Relaxed crystal structures

MoIn15Al16Sb32 (P-42m), relaxed in r2SCAN+rVV10:
{"group": "P-42m", "cell": {"a": 12.6, "c": 12.758}, "sites": [["Mo", "1a", 0, 0, 0], ["In", "1b", 0.5, 0.5, 0.5], ["In", "1c", 0, 0, 0.5], ["In", "1d", 0.5, 0.5, 0], ["In", "2e", 0.5, 0, 0], ["In", "2f", 0.5, 0, 0.5], ["In", "4n", 0.2438, 0.2438, 0.0024], ["In", "4n", 0.2516, 0.2516, 0.4985], ["Al", "8o", 0.2501, -0.0012, 0.2524], ["Al", "8o", 0.2501, 0.5006, 0.2483], ["Sb", "4n", 0.1165, 0.1165, 0.1367], ["Sb", "4n", 0.3729, 0.3729, 0.1317], ["Sb", "8o", 0.6265, 0.1246, 0.1326], ["Sb", "4n", 0.1263, 0.1263, 0.6306], ["Sb", "4n", 0.3754, 0.3754, 0.6342], ["Sb", "8o", 0.6238, 0.1255, 0.634]]}

TcIn15Al16Sb31Te (Cm), relaxed in r2SCAN+rVV10:
{"group": "Cm", "cell": {"a": 17.856, "b": 17.82, "c": 12.69, "beta": 89.67}, "sites": [["Tc", "2a", 1.0082, 0, 1.0027], ["In", "2a", 0.254, 0, 0.9973], ["In", "2a", 0.5013, 0, -0.0009], ["In", "2a", 0.7551, 0, 0.0008], ["In", "4b", -0.0005, 0.2437, -0.0036], ["In", "4b", 0.2504, 0.2511, 0.0002], ["In", "2a", -0.0004, 0, 0.5009], ["In", "2a", 0.2507, 0, 0.501], ["In", "2a", 0.5, 0, 0.5001], ["In", "2a", 0.7488, 0, 0.4974], ["In", "4b", 0, 0.2501, 0.5001], ["In", "4b", 0.2501, 0.2513, 0.5004], ["Al", "4b", 0.1257, 0.1277, 0.2548], ["Al", "4b", 0.3758, 0.1262, 0.2496], ["Al", "4b", 0.6251, 0.1254, 0.2484], ["Al", "4b", 0.8765, 0.1225, 0.2449], ["Al", "4b", 0.1212, 0.1233, 0.7521], ["Al", "4b", 0.374, 0.1252, 0.751], ["Al", "4b", 0.6237, 0.1253, 0.75], ["Al", "4b", 0.8743, 0.1238, 0.7502], ["Te", "2a", 0.1222, 0, 0.1345], ["Sb", "2a", 0.3759, 0, 0.1349], ["Sb", "2a", 0.6269, 0, 0.1317], ["Sb", "2a", 0.8881, 0, 0.1194], ["Sb", "4b", 0.1239, 0.249, 0.1315], ["Sb", "4b", 0.3754, 0.2506, 0.1325], ["Sb", "2a", 0.1249, 0, 0.6324], ["Sb", "2a", 0.375, 0, 0.6344], ["Sb", "2a", 0.6244, 0, 0.6332], ["Sb", "2a", 0.8729, 0, 0.6312], ["Sb", "4b", 0.1241, 0.249, 0.6344], ["Sb", "4b", 0.3748, 0.2504, 0.6341], ["Sb", "4b", -0.0009, 0.1246, 0.3665], ["Sb", "4b", 0.2512, 0.1252, 0.3676], ["Sb", "4b", 0.5003, 0.125, 0.3662], ["Sb", "4b", 0.7507, 0.1247, 0.3631], ["Sb", "4b", -0.0038, 0.112, 0.8727], ["Sb", "4b", 0.2474, 0.1259, 0.8665], ["Sb", "4b", 0.4988, 0.1271, 0.8675], ["Sb", "4b", 0.7486, 0.1245, 0.8658]]}

TcIn14Al16SnSb32 (P-42m), relaxed in r2SCAN+rVV10:
{"group": "P-42m", "cell": {"a": 12.608, "c": 12.709}, "sites": [["Tc", "1a", 0, 0, 0], ["Sn", "1b", 0.5, 0.5, 0.5], ["In", "1c", 0, 0, 0.5], ["In", "1d", 0.5, 0.5, 0], ["In", "2e", 0.5, 0, 0], ["In", "2f", 0.5, 0, 0.5], ["In", "4n", 0.2431, 0.2431, 0.0033], ["In", "4n", 0.2493, 0.2493, 0.4961], ["Al", "8o", 0.2476, -0.0003, 0.249], ["Al", "8o", 0.2492, 0.4985, 0.2479], ["Sb", "4n", 0.1127, 0.1127, 0.1292], ["Sb", "4n", 0.373, 0.373, 0.1313], ["Sb", "8o", 0.6266, 0.1255, 0.133], ["Sb", "4n", 0.1261, 0.1261, 0.632], ["Sb", "4n", 0.3735, 0.3735, 0.6339], ["Sb", "8o", 0.6249, 0.1239, 0.635]]}

MoIn16Al15Sb31Te (Cm), relaxed in r2SCAN+rVV10:
{"group": "Cm", "cell": {"a": 17.994, "b": 17.99, "c": 12.603, "beta": 89.79}, "sites": [["Mo", "2a", 0.0058, 0, 0.0046], ["Al", "2a", 0.2587, 0, 0.9967], ["Al", "2a", 0.5011, 0, -0.0005], ["Al", "2a", 0.7455, 0, 0.9972], ["Al", "4b", -0.001, 0.2552, -0.0014], ["Al", "4b", 0.2506, 0.2501, -0.0009], ["Al", "2a", -0.0001, 0, 0.5008], ["Al", "2a", 0.2483, 0, 0.5038], ["Al", "2a", 0.5003, 0, 0.4994], ["Al", "2a", 0.7513, 0, 0.5008], ["Al", "4b", -0.0002, 0.2487, 0.4981], ["Al", "4b", 0.2505, 0.2506, 0.5008], ["In", "4b", 0.1267, 0.1308, 0.2548], ["In", "4b", 0.3755, 0.1256, 0.251], ["In", "4b", 0.6261, 0.1252, 0.251], ["In", "4b", 0.8739, 0.1223, 0.2435], ["In", "4b", 0.1212, 0.1256, 0.7541], ["In", "4b", 0.3747, 0.1252, 0.7487], ["In", "4b", 0.6247, 0.1257, 0.7472], ["In", "4b", 0.8766, 0.1255, 0.753], ["Te", "2a", 0.1369, 0, 0.1209], ["Sb", "2a", 0.3785, 0, 0.1189], ["Sb", "2a", 0.6237, 0, 0.1179], ["Sb", "2a", 0.8716, 0, 0.1051], ["Sb", "4b", 0.1247, 0.251, 0.1142], ["Sb", "4b", 0.3746, 0.2493, 0.1165], ["Sb", "2a", 0.1231, 0, 0.6204], ["Sb", "2a", 0.3748, 0, 0.6158], ["Sb", "2a", 0.6253, 0, 0.6151], ["Sb", "2a", 0.8756, 0, 0.6192], ["Sb", "4b", 0.1243, 0.2486, 0.6154], ["Sb", "4b", 0.3753, 0.2508, 0.6163], ["Sb", "4b", -0.002, 0.1233, 0.3801], ["Sb", "4b", 0.2513, 0.1246, 0.3864], ["Sb", "4b", 0.5004, 0.1255, 0.3836], ["Sb", "4b", 0.7513, 0.1247, 0.3834], ["Sb", "4b", -0.002, 0.1296, 0.8912], ["Sb", "4b", 0.2492, 0.1251, 0.8825], ["Sb", "4b", 0.4998, 0.1223, 0.8811], ["Sb", "4b", 0.7487, 0.1254, 0.8815]]}

TcIn15Al16Sb31Se (Cm), relaxed in r2SCAN+rVV10:
{"group": "Cm", "cell": {"a": 17.854, "b": 17.824, "c": 12.667, "beta": 89.89}, "sites": [["Tc", "2a", 0.0128, 0, 0.0121], ["In", "2a", 0.2521, 0, -0.0003], ["In", "2a", 0.5006, 0, -0.0005], ["In", "2a", 0.7535, 0, 0.0016], ["In", "4b", -0.0004, 0.2461, -0.004], ["In", "4b", 0.2502, 0.2511, 0.0009], ["In", "2a", -0.0004, 0, 0.5015], ["In", "2a", 0.2501, 0, 0.5013], ["In", "2a", 0.5001, 0, 0.5], ["In", "2a", 0.7493, 0, 0.4986], ["In", "4b", 0.0007, 0.2489, 0.4985], ["In", "4b", 0.2496, 0.2503, 0.4998], ["Al", "4b", 0.1259, 0.1207, 0.2488], ["Al", "4b", 0.3752, 0.1264, 0.2497], ["Al", "4b", 0.6248, 0.1268, 0.249], ["Al", "4b", 0.8746, 0.1227, 0.2474], ["Al", "4b", 0.1217, 0.1249, 0.7511], ["Al", "4b", 0.3743, 0.125, 0.7509], ["Al", "4b", 0.6245, 0.125, 0.75], ["Al", "4b", 0.876, 0.1244, 0.7516], ["Se", "2a", 0.1299, 0, 0.14], ["Sb", "2a", 0.3752, 0, 0.1354], ["Sb", "2a", 0.6261, 0, 0.133], ["Sb", "2a", 0.8825, 0, 0.1279], ["Sb", "4b", 0.1239, 0.2464, 0.1319], ["Sb", "4b", 0.3757, 0.251, 0.1327], ["Sb", "2a", 0.1249, 0, 0.6337], ["Sb", "2a", 0.375, 0, 0.634], ["Sb", "2a", 0.6248, 0, 0.6331], ["Sb", "2a", 0.8737, 0, 0.633], ["Sb", "4b", 0.1247, 0.2497, 0.6335], ["Sb", "4b", 0.3752, 0.2505, 0.6331], ["Sb", "4b", 0.0001, 0.1229, 0.364], ["Sb", "4b", 0.2501, 0.1242, 0.3661], ["Sb", "4b", 0.4999, 0.1252, 0.3662], ["Sb", "4b", 0.7498, 0.1253, 0.3652], ["Sb", "4b", -0.0006, 0.1166, 0.8714], ["Sb", "4b", 0.2474, 0.1258, 0.8674], ["Sb", "4b", 0.4994, 0.1258, 0.867], ["Sb", "4b", 0.7497, 0.1245, 0.8663]]}

InAlSb2 (P-4m2), relaxed in r2SCANh:
{"group": "P-4m2", "cell": {"a": 4.482, "c": 6.345}, "sites": [["In", "1a", 0, 0, 0], ["Al", "1c", 0.5, 0.5, 0.5], ["Sb", "2g", 0, 0.5, 0.2669]]}

MoIn16Al16Sb31 (Cmm2), relaxed in r2SCAN+rVV10:
{"group": "Cmm2", "cell": {"a": 17.871, "b": 17.936, "c": 12.523}, "sites": [["Mo", "2a", 0, 0, 0.2217], ["Sb", "2b", 0, 0.5, 0.1328], ["Sb", "4c", 0.25, 0.25, 0.1344], ["Sb", "4d", 0.2466, 0, 0.1306], ["Sb", "4e", 0, 0.2629, 0.1193], ["Sb", "2a", 0, 0, 0.6381], ["Sb", "2b", 0, 0.5, 0.6332], ["Sb", "4c", 0.25, 0.25, 0.6385], ["Sb", "4d", 0.247, 0, 0.6303], ["Sb", "4e", 0, 0.2472, 0.6373], ["In", "4d", 0.0973, 0, 0.0434], ["In", "4d", 0.3733, 0, 0], ["In", "8f", 0.1288, 0.2492, -0.007], ["In", "4d", 0.1207, 0, 0.4975], ["In", "4d", 0.3743, 0, 0.5007], ["In", "8f", 0.1245, 0.2483, 0.5019], ["Al", "4e", 0, 0.1439, 0.2361], ["Al", "4e", 0, 0.3782, 0.2528], ["Al", "8f", 0.2509, 0.1234, 0.248], ["Al", "4e", 0, 0.1239, 0.759], ["Al", "4e", 0, 0.3747, 0.749], ["Al", "8f", 0.2455, 0.1219, 0.7538], ["Sb", "8f", 0.1221, 0.1236, 0.3591], ["Sb", "8f", 0.3745, 0.1261, 0.3684], ["Sb", "8f", 0.1228, 0.1153, 0.8801], ["Sb", "8f", 0.3736, 0.1237, 0.8637]]}

MoIn15Al16Sb32 (P-42m), relaxed in r2SCAN:
{"group": "P-42m", "cell": {"a": 12.653, "c": 12.811}, "sites": [["Mo", "1a", 0, 0, 0], ["In", "1b", 0.5, 0.5, 0.5], ["In", "1c", 0, 0, 0.5], ["In", "1d", 0.5, 0.5, 0], ["In", "2e", 0.5, 0, 0], ["In", "2f", 0.5, 0, 0.5], ["In", "4n", 0.2441, 0.2441, 0.0022], ["In", "4n", 0.2515, 0.2515, 0.4986], ["Al", "8o", 0.25, -0.0011, 0.2522], ["Al", "8o", 0.2501, 0.5006, 0.2485], ["Sb", "4n", 0.1167, 0.1167, 0.1364], ["Sb", "4n", 0.373, 0.373, 0.132], ["Sb", "8o", 0.6263, 0.1246, 0.1327], ["Sb", "4n", 0.1262, 0.1262, 0.6309], ["Sb", "4n", 0.3754, 0.3754, 0.6342], ["Sb", "8o", 0.624, 0.1254, 0.634]]}
